Relaxed surfaces of Zr3Mg (Pm-3n)

Miller indices refer to the conventional cell with roughly a = 5.7 Å. A slab's termination, or an adsorbate's site, needn't be the most stable one. Unless it was free, the lattice is the bulk crystal's, which may come from another functional.

A (211) slab (10 Mg and 30 Zr atoms), relaxed in r2SCAN:
40
Lattice="8.0185 0 0 0 9.8207 0 0 0 25.4164" pbc="T T F"
Zr 1.155 2.847 7.752
Zr 6.864 7.757 7.752
Mg 4.155 1.527 7.892
Mg 3.863 6.437 7.892
Zr 6.332 3.981 8.203
Zr 1.686 8.891 8.203
Zr 7.154 0.938 8.74
Zr 0.864 5.848 8.74
Zr 3.046 4.063 9.758
Zr 4.973 8.973 9.758
Zr 2.168 0.965 10.177
Zr 5.851 5.875 10.177
Mg 0.071 3.334 10.465
Mg 7.947 8.245 10.465
Zr 5.102 2.392 10.836
Zr 2.917 7.303 10.836
Zr 7.044 0.855 12.171
Zr 0.975 5.765 12.171
Mg 4.009 0 12.708
Zr 1.998 2.455 12.708
Mg 4.009 4.91 12.708
Zr 6.021 7.365 12.708
Zr 7.044 4.055 13.246
Zr 0.975 8.966 13.246
Zr 5.102 2.518 14.58
Zr 2.917 7.428 14.58
Mg 0.071 1.576 14.951
Mg 7.947 6.486 14.951
Zr 2.168 3.945 15.239
Zr 5.851 8.856 15.239
Zr 3.046 0.848 15.658
Zr 4.973 5.758 15.658
Zr 7.154 3.972 16.677
Zr 0.864 8.883 16.677
Zr 6.332 0.929 17.213
Zr 1.686 5.84 17.213
Mg 4.155 3.383 17.525
Mg 3.863 8.294 17.525
Zr 1.155 2.063 17.665
Zr 6.864 6.974 17.665

A (210) slab (20 Mg and 60 Zr atoms), relaxed in r2SCAN:
80
Lattice="11.3399 0 0 0 12.6784 0 0 0 27.6784" pbc="T T F"
Mg 0 12.36 7.386
Mg 2.827 3.723 8.506
Mg 8.513 3.723 8.506
Zr 5.67 5.117 8.546
Zr 0 5.171 8.531
Zr 2.781 0.313 8.761
Zr 8.558 0.313 8.761
Zr 1.508 10.094 9.02
Zr 4.194 10.13 8.996
Zr 7.146 10.13 8.996
Zr 9.832 10.094 9.02
Zr 2.831 6.833 9.06
Zr 8.509 6.833 9.06
Zr 5.67 2.367 9.235
Zr 0 2.415 9.312
Mg 0 7.652 10.217
Mg 5.67 7.667 10.174
Zr 0 12.597 10.484
Zr 5.67 12.63 10.51
Zr 2.863 1.928 11.007
Zr 8.477 1.928 11.007
Zr 1.421 5.068 11.221
Zr 4.255 5.087 11.217
Zr 7.085 5.087 11.217
Zr 9.919 5.068 11.221
Zr 2.844 8.362 11.418
Zr 8.496 8.362 11.418
Mg 2.836 11.458 11.369
Mg 8.504 11.458 11.369
Zr 5.67 10.238 12.129
Zr 0 10.23 12.171
Mg 0 2.442 12.399
Mg 5.67 2.467 12.367
Zr 0 7.689 13.405
Zr 5.67 7.692 13.391
Zr 2.838 3.075 13.693
Zr 8.502 3.075 13.693
Zr 4.265 0.019 13.823
Zr 7.075 0.019 13.823
Mg 2.835 6.339 13.839
Mg 8.505 6.339 13.839
Zr 1.405 12.659 13.855
Zr 9.935 12.659 13.855
Zr 2.832 9.603 13.985
Zr 8.508 9.603 13.985
Zr 0 4.987 14.287
Zr 5.67 4.989 14.273
Mg 0 10.212 15.311
Mg 5.67 10.237 15.279
Zr 0 2.441 15.549
Zr 5.67 2.448 15.507
Mg 2.834 1.22 16.309
Mg 8.506 1.22 16.309
Zr 2.826 4.316 16.261
Zr 8.514 4.316 16.261
Zr 1.415 7.591 16.461
Zr 4.249 7.611 16.457
Zr 7.091 7.611 16.457
Zr 9.925 7.591 16.461
Zr 2.807 10.751 16.671
Zr 8.533 10.751 16.671
Zr 0 0.048 17.169
Zr 5.67 0.081 17.195
Mg 0 5.012 17.504
Mg 5.67 5.026 17.461
Zr 0 10.311 18.443
Zr 5.67 10.263 18.367
Zr 2.839 5.845 18.618
Zr 8.501 5.845 18.618
Zr 1.476 2.548 18.683
Zr 9.864 2.548 18.683
Zr 4.162 2.584 18.658
Zr 7.178 2.584 18.658
Zr 2.889 12.366 18.917
Zr 8.451 12.366 18.917
Zr 5.67 7.507 19.147
Zr 0 7.561 19.133
Mg 2.843 8.955 19.172
Mg 8.497 8.955 19.172
Mg 5.67 0.318 20.292

A (111) slab (16 Mg and 48 Zr atoms), relaxed in r2SCAN:
64
Lattice="8.0185 0 0 0 13.8885 0 0 0 28.0942" pbc="T T F"
Mg 0.008 0.101 7.477
Zr 4.776 0.602 8.468
Zr 5.058 3.654 8.54
Zr 6.24 9.512 8.488
Zr 1.028 10.844 8.546
Zr 2.231 2.426 8.595
Zr 0.745 7.723 8.558
Mg 0.026 4.654 9.06
Mg 3.998 11.563 9.08
Zr 6.992 12.352 9.814
Zr 7.029 1.75 9.906
Zr 1.919 13.802 9.877
Zr 3.01 5.082 10.026
Zr 6.114 7.038 9.962
Zr 2.999 8.735 9.98
Mg 4.015 2.213 10.915
Mg 0.005 9.358 10.876
Zr 1.025 2.916 11.546
Zr 5.993 4.584 11.456
Zr 0.975 6.467 11.474
Zr 5.044 9.854 11.552
Zr 2.069 11.551 11.622
Zr 4.973 13.205 11.606
Mg 4.018 6.947 12.373
Mg 8.015 13.885 12.383
Zr 6.043 2.317 13.242
Zr 3.036 4.054 13.238
Zr 6.993 7.617 13.182
Zr 3.002 0.479 13.337
Zr 1.998 9.248 13.284
Zr 7.003 11.028 13.273
Mg 8.003 4.692 13.966
Mg 4.024 11.512 14.128
Zr 1.007 1.836 14.757
Zr 5.024 5.176 14.821
Zr 2.012 6.956 14.81
Zr 5.035 8.587 14.912
Zr 0.973 12.15 14.856
Zr 5.984 13.886 14.852
Mg 4.013 2.319 15.712
Mg 8.01 9.257 15.722
Zr 7.055 2.999 16.488
Zr 1.94 4.653 16.473
Zr 6.984 6.35 16.542
Zr 2.984 13.287 16.548
Zr 3.034 9.736 16.621
Zr 6.035 11.62 16.639
Mg 8.013 0.102 17.179
Mg 4.004 6.845 17.218
Zr 1.01 7.468 18.114
Zr 5.914 9.166 18.132
Zr 0.999 11.121 18.068
Zr 4.999 0.565 18.188
Zr 2.09 2.401 18.217
Zr 5.036 3.851 18.28
Mg 0.011 4.64 19.015
Mg 3.983 11.55 19.034
Zr 2.981 5.359 19.548
Zr 3.264 8.48 19.536
Zr 1.778 13.777 19.5
Zr 7.251 1.713 19.626
Zr 5.788 6.691 19.606
Zr 6.97 12.549 19.554
Mg 4.001 2.214 20.617

A (100) slab (12 Mg and 36 Zr atoms), relaxed in r2SCAN:
48
Lattice="8.0185 0 0 0 8.0185 0 0 0 32.0099" pbc="T T F"
Zr 2.005 2.005 7.744
Mg 4.055 4.055 8.791
Mg 7.973 7.973 8.791
Zr 4.928 1.042 9.07
Zr 7.1 2.967 9.07
Zr 1.042 4.928 9.07
Zr 2.967 7.1 9.07
Zr 6.014 6.014 10.252
Zr 2.005 2.005 10.388
Zr 6.953 0.95 11.719
Zr 5.075 3.059 11.719
Zr 3.059 5.075 11.719
Zr 0.95 6.953 11.719
Mg 4.008 0.002 11.788
Mg 0.002 4.008 11.788
Zr 2.005 2.005 13.168
Zr 6.014 6.014 13.177
Zr 5.008 1.008 14.601
Zr 7.02 3.001 14.601
Mg 4.015 4.015 14.576
Zr 1.008 5.008 14.601
Zr 3.001 7.02 14.601
Mg 8.013 8.013 14.576
Zr 2.005 2.005 15.977
Zr 6.014 6.014 16.033
Mg 4.004 0.005 17.434
Zr 7.01 0.999 17.409
Zr 5.018 3.011 17.409
Mg 0.005 4.004 17.434
Zr 3.011 5.018 17.409
Zr 0.999 7.01 17.409
Zr 2.005 2.005 18.833
Zr 6.014 6.014 18.842
Mg 4.011 4.011 20.222
Mg 8.017 8.017 20.222
Zr 4.959 1.066 20.291
Zr 7.069 2.944 20.291
Zr 1.066 4.959 20.291
Zr 2.944 7.069 20.291
Zr 6.014 6.014 21.622
Zr 2.005 2.005 21.758
Zr 6.977 0.919 22.939
Zr 5.051 3.09 22.939
Zr 3.09 5.051 22.939
Zr 0.919 6.977 22.939
Mg 3.964 0.046 23.219
Mg 0.046 3.964 23.219
Zr 6.014 6.014 24.266

A (110) slab (12 Mg and 36 Zr atoms), relaxed in r2SCAN:
48
Lattice="8.0185 0 0 0 11.3399 0 0 0 27.0278" pbc="T T F"
Mg 4.293 8.52 7.461
Mg 7.734 11.325 7.461
Zr 3.187 0.009 8.604
Zr 0.825 2.788 8.61
Zr 3.184 5.717 8.61
Zr 0.822 8.496 8.604
Zr 6.014 4.252 9.334
Zr 5.967 1.483 9.591
Zr 6.06 7.021 9.591
Zr 6.014 9.922 9.621
Zr 0.883 0.001 10.271
Zr 3.126 8.504 10.271
Zr 3.016 2.87 10.384
Zr 0.993 5.635 10.384
Mg 3.936 0.003 11.509
Mg 7.988 2.838 11.472
Mg 4.04 5.667 11.472
Mg 0.073 8.502 11.509
Zr 4.944 2.843 12.514
Zr 7.083 5.662 12.514
Zr 5.002 8.507 12.556
Zr 7.026 11.338 12.556
Zr 2.005 4.252 13.445
Zr 1.904 1.417 13.514
Zr 2.105 7.087 13.514
Zr 2.005 9.922 13.583
Zr 7.026 2.837 14.471
Zr 5.002 5.668 14.471
Zr 7.083 8.513 14.514
Zr 4.944 11.332 14.514
Mg 3.936 2.832 15.518
Mg 0.073 5.673 15.518
Mg 4.04 8.508 15.556
Mg 7.988 11.337 15.556
Zr 0.993 8.54 16.644
Zr 3.016 11.305 16.644
Zr 0.883 2.834 16.757
Zr 3.126 5.671 16.757
Zr 5.967 1.351 17.437
Zr 6.014 4.252 17.406
Zr 6.06 7.153 17.437
Zr 6.014 9.922 17.694
Zr 0.825 0.047 18.418
Zr 3.187 2.826 18.424
Zr 0.822 5.679 18.424
Zr 3.184 8.458 18.418
Mg 7.734 2.85 19.567
Mg 4.293 5.655 19.567

A (221) slab (24 Mg and 72 Zr atoms), relaxed in r2SCAN:
96
Lattice="12.6784 0 0 -5.0714 15.2141 0 0 0 26.3399" pbc="T T F"
Mg -1.25 8.278 7.488
Zr 8.84 6.389 7.77
Zr 6.366 14.024 7.825
Zr 8.919 0.47 8.255
Zr 6.304 8.019 8.269
Mg 2.726 5.23 8.352
Mg 0.224 12.785 8.359
Zr -0.56 5.031 8.613
Zr 6.094 4.996 8.611
Zr -3.114 12.403 8.575
Zr 3.62 12.644 8.59
Zr 11.482 1.641 8.939
Zr 8.813 9.284 8.928
Mg 6.39 2.042 9.288
Mg 3.856 9.647 9.332
Zr 9.006 4.016 9.358
Zr 6.449 11.622 9.373
Zr 3.621 0.495 9.468
Zr 1.16 7.989 9.518
Zr 1.285 2.697 9.893
Zr -1.237 10.288 9.896
Zr -1.855 6.933 10.205
Zr -4.349 14.41 10.294
Zr 2.041 14.38 10.316
Zr 4.571 6.729 10.38
Mg 7.727 6.708 10.488
Mg 5.208 14.339 10.484
Zr 3.93 3.423 10.759
Zr 1.404 11.052 10.766
Zr -1.243 13.283 10.976
Zr 1.362 5.621 11.072
Zr 8.897 1.855 11.183
Zr 6.344 9.406 11.209
Mg -1.253 3.837 11.275
Mg 8.874 11.4 11.279
Zr 6.459 4.184 11.764
Zr 3.907 11.81 11.758
Zr 5.631 0.906 12.052
Zr 3.107 8.477 12.108
Mg 2.552 0.92 12.222
Zr 12.104 0.932 12.227
Mg 0.017 8.531 12.237
Zr 9.564 8.503 12.26
Zr 8.929 5.045 12.806
Zr 6.363 12.628 12.784
Zr -1.288 11.259 13.129
Mg 1.251 13.133 13.137
Zr 1.245 3.626 13.186
Mg 3.82 5.462 13.203
Zr 6.359 7.336 13.211
Zr 3.826 14.969 13.154
Zr -3.858 13.55 13.534
Zr -1.291 5.967 13.556
Zr 10.717 2.449 14.113
Mg 7.591 2.461 14.118
Mg 5.055 10.064 14.103
Zr 8.186 10.092 14.08
Zr 1.964 10.118 14.232
Zr 4.512 2.475 14.288
Zr 1.165 6.785 14.582
Zr -1.388 14.411 14.576
Mg 8.876 7.195 15.061
Zr -1.273 9.189 15.131
Mg 6.325 14.758 15.065
Zr 1.246 1.526 15.157
Zr 3.709 12.974 15.268
Zr 6.314 5.312 15.364
Zr 3.667 7.543 15.574
Zr 1.141 15.172 15.581
Mg -0.137 4.256 15.856
Mg -2.655 11.887 15.852
Zr 3.03 4.215 16.024
Zr 9.42 4.185 16.045
Zr 0.5 11.866 15.96
Zr 6.926 11.662 16.135
Zr 8.857 0.684 16.447
Zr 6.308 8.307 16.444
Zr 3.912 10.606 16.821
Zr 6.522 2.886 16.872
Zr -1.377 6.973 16.967
Mg 1.216 8.948 17.008
Zr -3.935 14.579 16.982
Mg 3.753 1.339 17.052
Zr 11.339 1.74 17.401
Zr 8.936 9.311 17.412
Zr 1.452 5.951 17.75
Zr -1.022 13.599 17.729
Zr 5.631 13.564 17.727
Zr 8.185 6.192 17.765
Mg 4.847 5.81 17.981
Mg 2.345 13.365 17.987
Zr 1.224 2.91 18.085
Zr -1.233 10.576 18.071
Zr -1.295 4.571 18.515
Zr -3.768 12.206 18.57
Mg 6.322 10.317 18.852

A (321) slab (14 Mg and 42 Zr atoms), relaxed in r2SCAN with the first 20 atoms held:
56
Lattice="9.8207 0 0 3.2736 12.2485 0 0 0 25.6075" pbc="T T F"
Zr 2.455 4.593 10.91
Zr 10.639 7.655 10.91
Zr 9.002 5.468 11.667
Zr 7.365 8.53 11.667
Zr 2.455 1.312 12.046
Zr 4.092 7.437 12.046
Mg 4.91 10.499 12.046
Mg 9.821 10.499 12.046
Zr 9.002 0.219 12.425
Zr 7.365 3.281 12.425
Zr 5.729 1.094 13.183
Zr 4.092 4.156 13.183
Zr 0.818 3.062 13.561
Mg 1.637 6.124 13.561
Mg 6.547 6.124 13.561
Zr 2.455 9.186 13.561
Zr 9.002 8.093 13.94
Zr 7.365 11.155 13.94
Zr 5.729 8.968 14.698
Zr 4.092 12.03 14.698
Zr 9.211 1.924 7.838
Zr 5.419 1.348 8.067
Zr 4.348 4.188 8.217
Zr 10.476 4.748 8.738
Zr 2.446 2.047 8.759
Mg 8.072 6.912 8.941
Mg 3.167 7.036 8.968
Zr 7.407 3.703 9.068
Zr 9.175 9.946 9.221
Zr 4.055 11.966 9.355
Zr 5.643 9.034 9.533
Zr 7.351 0.537 10.064
Zr 12.29 9.845 10.252
Zr 7.329 11.796 10.432
Mg 4.913 2.609 10.637
Mg 9.818 2.552 10.622
Zr 5.721 5.654 10.551
Mg 3.25 1.805 15.013
Mg 8.167 1.807 15.008
Zr 10.694 10.985 15.088
Zr 9.125 4.819 15.275
Zr 4.083 6.821 15.333
Zr 5.614 3.919 15.701
Zr 10.758 7.538 16.132
Zr 2.421 4.566 16.155
Zr 7.311 6.642 16.414
Zr 5.676 0.641 16.499
Mg 3.377 9.603 16.648
Mg 8.362 9.676 16.7
Zr 5.901 11.824 16.874
Zr 0.805 2.258 17.039
Zr 8.746 0.213 17.393
Zr 7.522 3.097 17.587
Zr 3.805 2.387 17.856
Mg 4.676 5.56 18.071
Mg 9.902 5.201 18.169

A (310) slab (12 Mg and 36 Zr atoms), relaxed in r2SCAN with the first 18 atoms held:
48
Lattice="5.67 0 0 0 17.93 0 0 0 25.758" pbc="T T F"
Zr 0 4.034 11.086
Zr 2.835 8.517 11.086
Zr 1.417 11.654 11.534
Zr 4.252 11.654 11.534
Zr 0 1.345 11.982
Zr 2.835 14.792 11.982
Mg 2.835 0 12.431
Mg 0 8.965 12.431
Zr 2.835 3.138 12.879
Zr 0 16.585 12.879
Zr 1.417 6.275 13.327
Zr 4.252 6.275 13.327
Zr 2.835 9.413 13.775
Zr 0 13.896 13.775
Mg 0 3.586 14.224
Mg 2.835 12.551 14.224
Zr 0 11.206 14.672
Zr 2.835 15.689 14.672
Zr 2.835 1.346 7.71
Zr 1.48 4.451 8.197
Zr 4.19 4.451 8.197
Zr 2.835 7.337 8.476
Mg 0 1.741 8.815
Mg 2.835 10.627 8.755
Zr 0 12.035 8.814
Zr 0 9.268 9.312
Zr 2.835 13.664 9.445
Zr 1.484 17.045 9.837
Zr 4.186 17.045 9.837
Zr 2.835 2.21 10.209
Zr 0 6.697 10.168
Mg 0 14.37 10.635
Mg 2.835 5.37 10.715
Zr 1.415 0.952 15.2
Zr 4.255 0.952 15.2
Zr 0 8.545 15.446
Zr 2.835 4.175 15.636
Mg 0 16.163 16.035
Zr 0 5.825 16.224
Mg 2.835 7.307 16.201
Zr 2.835 10.542 16.385
Zr 1.459 13.495 16.743
Zr 4.211 13.495 16.743
Zr 0 3.256 17.221
Zr 2.835 16.913 17.186
Mg 0 10.811 17.796
Zr 0 0.582 17.917
Mg 2.835 1.987 17.954
